Relaxed crystal structures

Sr4V4O11 (Pm), relaxed in r2SCAN:
{"group": "Pm", "cell": {"a": 5.524, "b": 7.701, "c": 5.498, "beta": 91.2}, "sites": [["Sr", "2c", 0, 0.2314, 0], ["Sr", "2c", 0.4845, 0.2364, 0.502], ["V", "1a", 0.5057, 0, 0.9981], ["V", "1a", 0.9912, 0, 0.5022], ["V", "1b", 0.4584, 0.5, 0.0165], ["V", "1b", 0.9874, 0.5, 0.4833], ["O", "1a", 0.2476, 0, 0.2512], ["O", "1a", 0.2486, 0, 0.76], ["O", "1a", 0.7434, 0, 0.7478], ["O", "1a", 0.744, 0, 0.2445], ["O", "1b", 0.203, 0.5, 0.2185], ["O", "1b", 0.2593, 0.5, 0.7364], ["O", "1b", 0.6952, 0.5, 0.3225], ["O", "2c", 0.5233, 0.2677, 0.9889], ["O", "2c", 0.9875, 0.2511, 0.5084]]}

Sr4V4O11 (Cmmm), relaxed in r2SCAN:
{"group": "Cmmm", "cell": {"a": 11.016, "b": 7.572, "c": 5.494}, "sites": [["Sr", "2c", 0.5, 0, 0.5], ["Sr", "2d", 0, 0, 0.5], ["Sr", "4g", 0.2542, 0, 0], ["V", "4i", 0, 0.2569, 0], ["V", "4f", 0.25, 0.25, 0.5], ["O", "2b", 0.5, 0, 0], ["O", "4h", 0.2672, 0, 0.5], ["O", "16r", 0.1214, 0.2306, 0.242]]}

CaMn2O4 (Pbcm), relaxed in r2SCAN:
{"group": "Pbcm", "cell": {"a": 3.163, "b": 9.938, "c": 9.669}, "sites": [["Ca", "4d", 0.1797, 0.1475, 0.25], ["Mn", "8e", 0.3012, 0.6131, 0.5682], ["O", "4c", 0.0885, 0.25, 0], ["O", "4d", 0.3101, 0.8167, 0.25], ["O", "8e", 0.3038, 0.5275, 0.1077]]}

ZnMnFe4O8 (F-43m), relaxed in r2SCAN:
{"group": "F-43m", "cell": {"a": 8.447}, "sites": [["Zn", "4a", 0, 0, 0], ["Mn", "4c", 0.25, 0.25, 0.25], ["Fe", "16e", 0.6247, 0.6247, 0.6247], ["O", "16e", 0.3842, 0.3842, 0.3842], ["O", "16e", 0.8655, 0.8655, 0.8655]]}

MnTaO4 (P-1), relaxed in r2SCAN:
{"group": "P-1", "cell": {"a": 4.657, "b": 4.992, "c": 5.699, "alpha": 87.01, "beta": 85.94, "gamma": 88.25}, "sites": [["Mn", "2i", 0, 0.2464, 0.3447], ["Ta", "2i", 0.4883, 0.2533, 0.831], ["O", "2i", 0.2256, 0.9177, 0.3876], ["O", "2i", 0.2314, 0.4368, 0.6325], ["O", "2i", 0.2739, 0.4196, 0.1213], ["O", "2i", 0.2797, 0.9324, 0.8957]]}

La11V4O26 (P-1), relaxed in r2SCAN:
{"group": "P-1", "cell": {"a": 7.086, "b": 10.186, "c": 10.284, "alpha": 77.74, "beta": 71.59, "gamma": 69.94}, "sites": [["La", "1a", 0, 0, 0], ["La", "2i", 0.0885, 0.6544, 0.8396], ["La", "2i", 0.2199, 0.0156, 0.5951], ["La", "2i", 0.3238, 0.3637, 0.3412], ["La", "2i", 0.3765, 0.0292, 0.1934], ["La", "2i", 0.48, 0.6694, 0.0465], ["V", "2i", 0.0984, 0.3178, 0.8078], ["V", "2i", 0.2219, 0.7278, 0.4568], ["O", "2i", 0.0152, 0.9058, 0.7994], ["O", "2i", 0.0188, 0.4622, 0.6964], ["O", "2i", 0.0306, 0.2706, 0.4984], ["O", "2i", 0.103, 0.7354, 0.0641], ["O", "2i", 0.1746, 0.3918, 0.9158], ["O", "2i", 0.1958, 0.9057, 0.406], ["O", "2i", 0.2662, 0.2737, 0.1685], ["O", "2i", 0.2682, 0.1552, 0.7519], ["O", "2i", 0.3239, 0.6842, 0.5973], ["O", "2i", 0.3604, 0.6311, 0.3244], ["O", "2i", 0.3619, 0.9199, 0.0094], ["O", "2i", 0.443, 0.5797, 0.8663], ["O", "2i", 0.4503, 0.1078, 0.3851]]}

Al2O3 (R-3c), relaxed in r2SCAN:
{"group": "R-3c", "cell": {"a": 4.759, "c": 12.995}, "sites": [["Al", "12c", 0, 0, 0.3519], ["O", "18e", 0.3064, 0, 0.25]]}
